Relaxed structures from a DFT study of interstitial H in a stack of amorphous Al2O3 between Mo(110) electrodes with 6.2 more O per nm²

They can include metastable forms and reference structures, such as a clean host or a free molecule. Learned potentials proposed many of the starting structures, and made any amorphous part.

A periodic cell (Al66HMo80O113), relaxed in r2SCAN:
260
Lattice="10.3305 0 0 -0.961 10.8722 0 -0.2995 -0.2662 28.168" pbc="T T T"
Mo 1.637 2.424 0.012
Mo 9.397 2.949 0.026
Mo 6.532 3.808 0.033
Mo 8.817 5.802 0.033
Mo 0.994 7.779 0
Mo 6.906 1.094 0.119
Mo 4.279 1.652 0.102
Mo 1.078 5.244 0.107
Mo 3.442 9.904 0.069
Mo 0.842 10.586 0.102
Mo 3.597 7.216 0.183
Mo -0.432 9.538 2.135
Mo 7.288 10.145 2.139
Mo 2.96 0.687 2.223
Mo 7.967 1.99 2.223
Mo 2.704 3.407 2.175
Mo 7.715 4.755 2.196
Mo 2.453 6.114 2.221
Mo -0.202 6.852 2.231
Mo 7.475 7.496 2.178
Mo 4.862 8.141 2.201
Mo 0.311 1.368 2.255
Mo 5.337 2.691 2.263
Mo 0.029 4.05 2.255
Mo 5.091 5.419 2.255
Mo 2.175 8.848 2.278
Mo 4.643 10.797 2.255
Mo 9.424 0.343 4.432
Mo 3.912 4.416 4.446
Mo 1.26 5.119 4.449
Mo 6.312 6.46 4.419
Mo 1.022 7.829 4.416
Mo 8.688 8.518 4.437
Mo 6.828 1.014 4.476
Mo 4.159 1.69 4.465
Mo 1.508 2.378 4.462
Mo 9.188 3.08 4.462
Mo 6.562 3.714 4.469
Mo 8.937 5.785 4.465
Mo 3.668 7.146 4.46
Mo 6.069 9.186 4.47
Mo 3.448 9.855 4.467
Mo 0.776 10.534 4.459
Mo 2.701 3.375 6.648
Mo 5.086 5.4 6.636
Mo 7.506 7.503 6.631
Mo -0.412 9.538 6.62
Mo 2.984 0.654 6.719
Mo 0.284 1.356 6.69
Mo 7.996 1.992 6.733
Mo 5.385 2.671 6.681
Mo 0.038 4.063 6.71
Mo 7.728 4.752 6.681
Mo 2.462 6.08 6.655
Mo -0.196 6.786 6.683
Mo 4.891 8.104 6.718
Mo 2.254 8.802 6.698
Mo 7.266 10.191 6.771
Mo 4.678 10.797 6.794
Mo 4.183 1.602 8.841
Mo 3.961 4.259 8.848
Mo 8.864 5.911 8.773
Mo 6.19 6.216 8.803
Mo 1.056 7.875 8.777
Mo 8.927 8.576 8.847
Mo 9.593 0.415 8.945
Mo 1.563 2.327 8.899
Mo 9.227 3.207 8.902
Mo 6.638 3.595 8.917
Mo 1.346 5.076 8.857
Mo 0.921 10.457 8.898
Mo 6.155 8.867 8.954
Mo 3.561 9.68 8.973
Mo 3.62 7.092 9.059
Mo 6.846 1.056 9.153
O -0.307 4.904 10.113
O 7.474 7.457 10.053
H -0.681 10.1 10.063
O 2.627 1.111 10.204
O 2.333 3.822 10.244
O 1.749 6.618 10.248
O 6.929 10.434 10.232
O 5.013 0.354 10.258
O -0.036 2.111 10.309
O 4.595 5.699 10.258
O 4.545 8.489 10.516
O 6.547 4.269 10.955
Al 0.233 6.574 11.367
Al 3.696 0.392 11.599
O 7.213 1.552 11.569
Al 2.731 3.272 11.841
Al 5.283 5.181 11.846
Al 7.587 7.285 11.823
Al 8.096 0.08 11.953
Al -0.089 2.195 12.087
Al 7.31 3.172 12.086
O 8.917 6.222 12.114
O 0.431 8.235 12.091
O 3.991 2.081 12.167
O 9.822 0.495 12.329
O 5.912 6.82 12.308
O 8.021 8.942 12.321
Al 4.598 8.172 12.391
O 1.271 10.499 12.373
O 9.008 3.405 12.543
Al -0.434 9.825 12.461
O 3.66 4.63 12.631
O 3.675 9.943 12.619
O 0.878 5.531 12.693
O 3.053 7.34 12.708
Al 1.989 8.858 12.814
O 1.403 2.763 12.904
O 6.051 3.861 13.318
Al 9.567 4.941 13.361
Al 2.473 5.809 13.389
O 6.547 10.546 13.624
Al 4.684 2.67 13.678
Al 7.764 9.336 14.069
Al 4.751 10.461 14.096
O 5.027 8.593 14.159
O 5.603 1.369 14.317
O -0.825 9.634 14.284
O 8.137 5.385 14.398
O 1.728 8.651 14.533
Al 1.728 3.241 14.765
O 0.065 4.112 14.809
O 3.373 2.508 14.874
Al 6.759 4.357 14.925
O 2.247 5.114 15.017
O 7.399 7.956 15.043
O 7.98 3.079 15.432
O -0.199 6.965 15.42
Al 0.159 8.735 15.469
Al 8.393 6.61 15.592
Al 5.611 7.728 15.647
O 3.675 10.495 15.586
O 5.887 5.869 15.657
Al 2.828 9.028 15.864
Al 4.674 1.49 15.974
O 5.552 3.402 16.095
Al 0.797 5.602 16.104
O 0.955 2.338 16.221
Al 9.597 3.195 16.252
O 3.894 7.721 16.348
O 1.363 9.3 16.8
Al 7.103 2.652 16.918
O 6.331 9.127 16.999
O 9.204 9.138 16.996
O 6.164 1.142 17.086
O -0.444 4.739 17.157
Al 5.568 4.972 17.235
O 8.09 6.671 17.317
O 1.706 6.427 17.436
O 3.478 1.392 17.471
O 8.761 2.148 17.586
Al 1.741 1.73 17.667
Al 7.775 8.365 17.685
O 7.115 4.253 17.808
Al 3.56 6.711 17.77
O 3.852 4.834 17.91
Al 5.698 10.516 17.897
Al 0.199 9.598 18.01
O 5.418 6.652 18.116
Al 8.678 5.269 18.494
O 1.158 0.346 18.623
O 4.195 9.923 18.584
Al 4.173 0.505 18.844
O 1.674 2.999 18.928
Al 1.13 6.852 19.073
Al 2.96 4.178 19.249
O 7.561 0.335 19.294
Al 8.474 1.954 19.319
O 2.949 7.595 19.269
O -0.532 6.428 19.477
O 7.561 8.224 19.484
O 0.326 8.625 19.461
Al 6.264 6.875 19.631
O 9.265 3.819 19.706
O 7.459 5.672 19.912
O 2.2 10.359 19.896
O 5.117 1.363 19.977
O 2.035 5.497 20.034
Al 3.402 9.105 20.148
Al 0.433 3.054 20.189
O 9.949 1.442 20.319
O 7.162 2.754 20.281
Al 9.16 7.917 20.396
Al 0.55 10.648 20.449
O 3.801 3.521 20.651
Al 6.484 0.398 20.794
O 4.915 6.644 20.753
Al 7.745 4.308 20.936
Al 5.458 2.81 21.038
Al 3.147 6.551 20.978
O 4.763 9.646 21.159
O -0.879 9.794 21.283
O 2.598 8.1 21.681
Al 9.508 0.483 21.833
O 1.96 0.747 21.82
O 1.105 3.527 21.794
O 6.109 4.392 21.866
O 6.921 10.573 21.934
O 6.043 1.536 22.208
Al 2.889 3.787 22.211
O 9.064 7.525 22.187
O 8.875 4.704 22.285
O 3.441 5.479 22.418
Al 5.314 5.915 22.422
O 8.924 2.104 22.46
Al 5.876 9.197 22.466
O 6.265 7.487 22.671
Al -0.358 3.457 22.83
Al -1.005 9.141 23.141
Al 2.974 0.857 23.202
Al 7.385 1.924 23.231
O 3.65 2.549 23.209
Al 8.92 6.131 23.288
Al 2.204 8.527 23.345
O -0.137 0.109 23.486
O 2.832 10.16 23.667
O 0.504 8.555 23.874
O 5.344 9.215 24.173
O 7.121 3.297 24.306
O 0.031 5.773 24.285
O 5.152 5.903 24.32
O 7.915 8.973 24.333
O 0.145 3.01 24.413
O 7.605 6.128 24.44
O 7.377 0.836 24.612
O 2.51 7.285 24.6
Al 6.591 7.674 24.554
Al 0.471 1.245 24.746
O 2.2 1.288 24.758
O 2.562 4.307 24.856
Al 6.454 4.788 25.048
Al 3.494 5.844 25.037
Al 4.123 10.255 24.957
Al 3.536 2.649 25.152
Al 0.692 7.25 25.209
Al 7.52 10.491 25.245
O 4.842 1.12 25.304
Al 0.824 4.439 25.356
Al 6.298 2.14 25.482
O 5.115 3.56 25.682
O 9.895 0.418 25.998
O 1.192 5.958 26.459
O 6.582 7.724 26.45
O -0.361 8.073 26.463
O 4.129 9.425 26.503
O 7.02 4.973 26.807
O 4.063 5.867 26.755
O 7.292 2.297 26.947
O 0.355 3.466 26.853
O 6.757 10.395 26.91
O 2.981 2.624 26.954
Mo 8.381 7.909 27.882
Mo 5.878 6.347 27.965
Mo 5.68 8.914 27.978
Mo 9.378 0.246 28.079
Mo 3.825 4.22 28.155

A periodic cell (Al66HMo80O113), relaxed in r2SCAN:
260
Lattice="10.3305 0 0 -0.961 10.8722 0 -0.2995 -0.2662 28.168" pbc="T T T"
Mo 1.619 2.452 0.014
Mo 9.382 2.977 0.023
Mo 6.504 3.824 0.011
Mo 4.092 4.525 -0.001
Mo 8.806 5.828 0.034
Mo 6.893 1.122 0.114
Mo 4.26 1.679 0.111
Mo 1.063 5.276 0.104
Mo 3.432 9.941 0.061
Mo 0.833 10.616 0.096
Mo 3.583 7.248 0.185
Mo -0.447 9.573 2.129
Mo 7.274 10.181 2.135
Mo 2.947 0.721 2.219
Mo 7.949 2.027 2.214
Mo 2.684 3.447 2.182
Mo 7.694 4.797 2.188
Mo 2.43 6.151 2.226
Mo -0.22 6.889 2.228
Mo 7.456 7.529 2.174
Mo 4.842 8.177 2.2
Mo 0.299 1.404 2.252
Mo 5.324 2.73 2.256
Mo 0.007 4.089 2.255
Mo 5.073 5.451 2.251
Mo 2.158 8.884 2.273
Mo 4.627 10.831 2.254
Mo 9.406 0.384 4.414
Mo 1.497 2.419 4.448
Mo 3.894 4.451 4.443
Mo 6.292 6.495 4.416
Mo 0.997 7.873 4.423
Mo 8.671 8.56 4.437
Mo 6.807 1.055 4.467
Mo 4.146 1.725 4.47
Mo 9.168 3.128 4.454
Mo 6.546 3.749 4.461
Mo 1.232 5.168 4.456
Mo 8.915 5.827 4.466
Mo 3.641 7.182 4.457
Mo 6.048 9.219 4.461
Mo 3.426 9.888 4.466
Mo 0.76 10.568 4.457
Mo 0.29 1.428 6.65
Mo 5.059 5.428 6.63
Mo 7.474 7.562 6.627
Mo -0.459 9.593 6.624
Mo 2.966 0.696 6.711
Mo 7.985 2.037 6.714
Mo 5.375 2.693 6.687
Mo 2.684 3.419 6.651
Mo 0.025 4.124 6.702
Mo 7.705 4.807 6.688
Mo 2.431 6.137 6.659
Mo -0.239 6.864 6.713
Mo 4.859 8.135 6.708
Mo 2.214 8.836 6.713
Mo 7.225 10.252 6.729
Mo 5.622 -0.062 6.798
Mo 3.933 4.273 8.85
Mo 8.799 5.975 8.752
Mo 6.133 6.221 8.796
Mo 0.987 7.968 8.799
Mo 9.658 0.579 8.855
Mo 4.196 1.629 8.863
Mo 1.557 2.374 8.907
Mo 9.211 3.347 8.914
Mo 6.63 3.589 8.937
Mo 1.339 5.151 8.865
Mo 8.682 8.851 8.893
Mo 0.909 10.563 8.888
Mo 6.037 8.796 8.955
Mo 3.532 9.71 8.974
Mo 3.559 7.103 9.079
Mo 6.864 1.127 9.159
H 0.007 9.175 9.955
O -0.312 5.027 10.133
O 7.511 7.37 10.051
O 7.213 10.266 10.122
O 5.011 0.352 10.271
O 2.62 1.17 10.251
O -0.055 2.188 10.296
O 2.309 3.863 10.257
O 4.585 5.697 10.269
O 1.717 6.679 10.26
O 4.528 8.486 10.543
O 6.523 4.179 10.969
Al 0.245 6.505 11.411
O 7.308 1.432 11.453
Al 3.711 0.357 11.612
Al 2.745 3.204 11.811
Al 5.283 5.133 11.842
Al 7.599 7.224 11.824
Al 8.192 -0.06 11.871
Al -0.075 2.148 12.07
Al 7.305 3.052 12.067
O 9.901 0.417 12.241
O 4.018 2.037 12.187
O 8.927 6.18 12.164
O 0.443 8.161 12.166
O 5.923 6.769 12.31
O 8.027 8.889 12.323
Al 4.615 8.129 12.407
O 1.3 10.435 12.366
Al -0.386 9.761 12.505
O 8.995 3.327 12.553
O 3.676 4.565 12.638
O 3.692 9.901 12.636
O 0.895 5.454 12.709
O 3.077 7.285 12.743
Al 2.017 8.803 12.839
O 1.418 2.704 12.894
O 6.079 3.794 13.32
Al 9.563 4.872 13.373
Al 2.49 5.742 13.398
O 6.582 10.521 13.568
Al 4.689 2.644 13.695
Al 7.762 9.295 14.073
Al 4.784 10.433 14.086
O 5.078 8.565 14.16
O 5.626 1.337 14.314
O -0.825 9.605 14.301
O 8.153 5.336 14.424
O 1.739 8.637 14.557
Al 1.734 3.187 14.762
O 0.073 4.052 14.806
O 3.379 2.456 14.885
Al 6.774 4.307 14.925
O 2.257 5.057 15.027
O 7.42 7.92 15.063
O 7.99 3.026 15.437
O -0.178 6.934 15.431
Al 0.17 8.709 15.494
Al 8.416 6.57 15.602
O 3.707 10.462 15.585
O 5.891 5.83 15.65
Al 5.627 7.688 15.656
Al 2.843 9.01 15.882
Al 4.689 1.449 15.977
O 5.56 3.364 16.093
Al 0.814 5.564 16.109
O 0.961 2.291 16.221
Al 9.606 3.151 16.254
O 3.906 7.694 16.346
O 1.384 9.282 16.822
Al 7.113 2.615 16.924
O 6.346 9.104 17.01
O 9.229 9.11 17.004
O 6.172 1.11 17.096
O -0.434 4.701 17.153
Al 5.576 4.94 17.23
O 8.106 6.641 17.324
O 1.72 6.392 17.437
O 3.484 1.359 17.472
O 8.771 2.115 17.596
Al 1.749 1.701 17.668
Al 7.795 8.34 17.683
O 7.124 4.221 17.802
Al 3.571 6.686 17.773
O 3.865 4.807 17.91
Al 5.705 10.487 17.912
Al 0.221 9.566 18.037
O 5.431 6.625 18.107
Al 8.682 5.232 18.492
O 1.154 0.325 18.626
O 4.194 9.902 18.595
Al 4.171 0.482 18.852
O 1.684 2.975 18.928
Al 1.129 6.816 19.07
Al 2.971 4.155 19.249
O 7.569 0.317 19.304
Al 8.488 1.936 19.329
O 2.961 7.574 19.271
O 0.33 8.545 19.445
O -0.524 6.36 19.49
O 7.58 8.195 19.481
Al 6.274 6.853 19.624
O 9.263 3.78 19.707
O 7.459 5.641 19.905
O 2.177 10.341 19.898
O 5.114 1.346 19.982
O 2.048 5.474 20.031
Al 0.447 3.05 20.194
Al 3.389 9.089 20.16
O -0.349 1.424 20.332
O 7.163 2.729 20.289
Al 9.177 7.866 20.383
Al 1.503 -0.141 20.465
O 3.804 3.505 20.656
Al 6.485 0.389 20.798
O 4.929 6.63 20.751
Al 7.742 4.289 20.942
Al 5.456 2.795 21.044
Al 3.157 6.54 20.969
O 4.758 9.641 21.164
O -0.842 9.809 21.284
O 2.608 8.088 21.679
Al 9.504 0.479 21.841
O 1.999 0.81 21.823
O 1.105 3.536 21.797
O 6.11 4.378 21.867
O 6.926 10.56 21.932
O 6.04 1.522 22.215
Al 2.892 3.786 22.213
O 9.066 7.524 22.179
O 8.872 4.703 22.285
O 3.444 5.476 22.412
Al 5.315 5.905 22.426
O 8.92 2.107 22.453
Al 5.875 9.191 22.466
O 6.26 7.483 22.68
Al -0.358 3.458 22.83
Al -0.993 9.145 23.127
Al 3.001 0.877 23.216
Al 7.381 1.934 23.23
O 3.667 2.572 23.227
Al 8.918 6.133 23.286
Al 2.208 8.528 23.338
O -0.122 0.117 23.482
O 2.835 10.162 23.662
O 0.508 8.558 23.866
O 5.353 9.226 24.176
O 7.109 3.307 24.302
O 0.031 5.779 24.28
O 5.146 5.888 24.321
O 7.924 8.982 24.325
O 0.149 3.013 24.413
O 7.606 6.135 24.442
O 7.394 0.85 24.611
O 2.511 7.293 24.597
Al 6.602 7.687 24.557
Al 0.481 1.249 24.747
O 2.21 1.299 24.765
O 2.563 4.318 24.865
Al 3.491 5.856 25.043
Al 4.124 10.261 24.953
Al 6.452 4.797 25.055
Al 3.539 2.667 25.165
Al 0.688 7.26 25.206
Al 7.526 10.497 25.244
O 4.849 1.13 25.283
Al 0.823 4.451 25.355
Al 6.303 2.144 25.481
O 5.125 3.565 25.718
O 9.906 0.417 25.998
O 6.578 7.746 26.449
O 1.188 5.973 26.454
O -0.375 8.083 26.453
O 4.121 9.438 26.499
O 7.016 4.999 26.811
O 4.054 5.893 26.759
O 7.294 2.319 26.943
O 0.339 3.492 26.853
O 6.752 10.417 26.906
O 2.969 2.648 26.959
Mo 8.372 7.938 27.879
Mo 5.869 6.374 27.968
Mo 5.669 8.941 27.977
Mo 9.365 0.274 28.077
Mo 0.679 7.543 28.165

A periodic cell (Al66HMo80O113), relaxed in r2SCAN:
260
Lattice="10.3305 0 0 -0.961 10.8722 0 -0.2995 -0.2662 28.168" pbc="T T T"
Mo 1.619 2.446 0.015
Mo 9.38 2.968 0.028
Mo 6.509 3.824 0.016
Mo 4.097 4.513 -0.001
Mo 8.808 5.821 0.035
Mo 6.894 1.116 0.117
Mo 4.262 1.674 0.111
Mo 1.068 5.266 0.109
Mo 3.433 9.929 0.065
Mo 0.833 10.611 0.098
Mo 3.587 7.241 0.185
Mo -0.441 9.565 2.13
Mo 7.275 10.174 2.137
Mo 2.951 0.716 2.221
Mo 7.952 2.02 2.219
Mo 2.689 3.439 2.182
Mo 7.698 4.787 2.192
Mo 2.435 6.144 2.226
Mo -0.217 6.88 2.229
Mo 7.46 7.522 2.175
Mo 4.846 8.168 2.201
Mo 0.3 1.397 2.252
Mo 5.327 2.722 2.26
Mo 0.01 4.083 2.256
Mo 5.077 5.444 2.255
Mo 2.162 8.875 2.276
Mo 4.631 10.825 2.256
Mo 9.41 0.371 4.418
Mo 3.893 4.442 4.446
Mo 6.297 6.487 4.419
Mo 0.999 7.862 4.421
Mo 8.675 8.548 4.438
Mo 6.813 1.042 4.474
Mo 4.149 1.717 4.468
Mo 1.496 2.407 4.45
Mo 9.173 3.115 4.459
Mo 6.55 3.743 4.468
Mo 1.235 5.157 4.455
Mo 8.92 5.818 4.472
Mo 3.646 7.175 4.457
Mo 6.054 9.212 4.465
Mo 3.431 9.88 4.466
Mo 0.762 10.561 4.452
Mo 2.696 3.415 6.645
Mo 5.065 5.433 6.637
Mo 7.485 7.548 6.629
Mo -0.445 9.574 6.621
Mo 2.964 0.674 6.706
Mo 0.298 1.406 6.664
Mo 7.997 2.017 6.716
Mo 5.375 2.695 6.693
Mo 0.027 4.105 6.709
Mo 7.71 4.788 6.694
Mo 2.434 6.125 6.657
Mo -0.234 6.849 6.721
Mo 4.865 8.127 6.711
Mo 2.214 8.832 6.712
Mo 7.249 10.232 6.745
Mo 5.63 -0.064 6.798
Mo 8.813 5.956 8.767
Mo 6.132 6.216 8.81
Mo 0.976 7.981 8.81
Mo 9.696 0.502 8.886
Mo 4.217 1.571 8.859
Mo 1.591 2.372 8.908
Mo 9.232 3.302 8.919
Mo 6.664 3.591 8.903
Mo 3.896 4.285 8.883
Mo 1.34 5.12 8.857
Mo 6.052 8.809 8.95
Mo 8.752 8.764 8.903
Mo 0.928 10.538 8.872
Mo 3.555 9.708 8.988
Mo 6.931 1.085 9.146
Mo 3.583 7.087 9.063
H 4.757 3.059 9.926
O 7.494 7.4 10.049
O -0.315 4.979 10.124
O 7.15 10.319 10.145
O 2.621 1.127 10.244
O 1.719 6.671 10.236
O 5.022 0.328 10.291
O -0.031 2.151 10.294
O 2.283 3.858 10.275
O 4.59 5.715 10.275
O 4.54 8.487 10.535
O 6.591 4.261 10.967
Al 0.239 6.53 11.382
O 7.297 1.48 11.47
Al 3.704 0.365 11.619
Al 2.751 3.226 11.83
Al 5.302 5.148 11.844
Al 7.597 7.241 11.823
Al 8.169 -0.013 11.889
Al -0.065 2.162 12.071
Al 7.328 3.104 12.056
O 8.931 6.199 12.146
O 0.446 8.199 12.104
O 4.005 2.04 12.2
O 9.882 0.442 12.263
O 5.924 6.789 12.314
O 8.027 8.906 12.313
Al 4.613 8.142 12.403
O 1.294 10.46 12.391
O 9.018 3.353 12.547
Al -0.395 9.786 12.482
O 3.683 4.587 12.633
O 3.687 9.907 12.635
O 0.895 5.489 12.697
O 3.073 7.302 12.725
Al 2.011 8.819 12.827
O 1.421 2.725 12.903
O 6.078 3.807 13.31
Al 9.575 4.898 13.366
Al 2.491 5.764 13.39
O 6.572 10.527 13.574
Al 4.697 2.647 13.698
Al 7.765 9.305 14.063
Al 4.776 10.438 14.09
O 5.065 8.573 14.162
O 5.625 1.341 14.321
O -0.822 9.607 14.286
O 8.152 5.35 14.408
O 1.734 8.625 14.544
Al 1.739 3.205 14.765
O 0.077 4.078 14.809
O 3.383 2.471 14.889
Al 6.776 4.32 14.918
O 2.261 5.075 15.019
O 7.416 7.932 15.054
O 7.993 3.042 15.432
O -0.186 6.94 15.425
Al 0.165 8.713 15.481
O 5.899 5.842 15.649
Al 8.406 6.58 15.595
O 3.694 10.467 15.584
Al 5.625 7.7 15.654
Al 2.837 9.008 15.87
Al 4.683 1.453 15.977
O 5.564 3.377 16.086
Al 0.809 5.573 16.102
O 0.962 2.306 16.221
Al 9.607 3.165 16.253
O 3.904 7.698 16.345
O 1.376 9.286 16.808
Al 7.112 2.625 16.918
O 6.342 9.11 17.006
O 9.221 9.12 16.997
O 6.17 1.119 17.092
O -0.435 4.712 17.156
Al 5.578 4.948 17.226
O 8.102 6.65 17.319
O 1.716 6.401 17.434
O 3.483 1.366 17.472
O 8.77 2.124 17.591
Al 1.748 1.708 17.667
Al 7.791 8.347 17.681
O 7.123 4.228 17.802
Al 3.568 6.691 17.77
O 3.864 4.812 17.907
Al 5.704 10.495 17.907
Al 0.215 9.575 18.023
O 5.429 6.632 18.107
Al 8.683 5.244 18.491
O 1.156 0.33 18.624
O 4.197 9.907 18.592
Al 4.173 0.487 18.85
O 1.683 2.98 18.928
Al 1.13 6.827 19.068
Al 2.97 4.16 19.246
O 7.567 0.322 19.3
Al 8.483 1.942 19.324
O 2.958 7.579 19.268
O 0.33 8.569 19.445
O -0.526 6.381 19.486
O 7.576 8.204 19.48
Al 6.272 6.859 19.623
O 9.265 3.792 19.706
O 7.459 5.65 19.904
O 2.186 10.345 19.898
O 5.116 1.351 19.979
O 2.046 5.479 20.029
Al 0.443 3.05 20.191
Al 3.395 9.092 20.155
O -0.36 1.429 20.326
O 7.164 2.737 20.285
Al 9.174 7.884 20.386
Al 1.507 -0.168 20.458
O 3.804 3.509 20.653
Al 6.486 0.392 20.797
O 4.926 6.635 20.75
Al 7.744 4.296 20.939
Al 5.458 2.8 21.039
Al 3.155 6.542 20.969
O 4.759 9.643 21.163
O -0.853 9.802 21.28
O 2.606 8.09 21.679
Al 9.505 0.48 21.837
O 1.986 0.792 21.82
O 1.106 3.534 21.795
O 6.111 4.383 21.866
O 6.925 10.564 21.932
O 6.041 1.528 22.212
Al 2.892 3.786 22.21
O 9.064 7.525 22.181
O 8.873 4.704 22.285
O 3.444 5.477 22.412
Al 5.315 5.909 22.424
O 8.921 2.107 22.456
Al 5.875 9.194 22.467
O 6.259 7.485 22.679
Al -0.357 3.458 22.829
Al -0.998 9.144 23.131
Al 2.99 0.871 23.211
Al 7.381 1.934 23.23
O 3.659 2.566 23.224
Al 8.917 6.133 23.287
Al 2.206 8.527 23.339
O -0.125 0.114 23.481
O 2.832 10.162 23.663
O 0.506 8.557 23.868
O 5.35 9.225 24.176
O 7.108 3.305 24.305
O 0.029 5.778 24.284
O 5.146 5.892 24.322
O 7.92 8.98 24.327
O 0.146 3.013 24.414
O 7.604 6.134 24.442
O 7.386 0.848 24.611
O 2.509 7.291 24.599
Al 6.597 7.684 24.557
Al 0.475 1.248 24.746
O 2.204 1.295 24.763
O 2.56 4.316 24.865
Al 3.491 5.853 25.043
Al 4.121 10.26 24.955
Al 6.452 4.797 25.054
Al 3.535 2.662 25.163
Al 0.688 7.258 25.208
Al 7.519 10.496 25.244
O 4.844 1.128 25.292
Al 0.82 4.449 25.357
Al 6.298 2.143 25.482
O 5.12 3.564 25.714
O 9.897 0.418 25.996
O 1.186 5.971 26.458
O 6.578 7.743 26.451
O -0.372 8.083 26.458
O 4.12 9.434 26.501
O 7.017 4.995 26.81
O 4.056 5.887 26.759
O 7.29 2.315 26.945
O 0.338 3.487 26.855
O 6.748 10.415 26.907
O 2.968 2.642 26.959
Mo 8.372 7.934 27.884
Mo 5.872 6.369 27.969
Mo 5.671 8.936 27.978
Mo 9.366 0.265 28.075
Mo 0.684 7.534 28.165
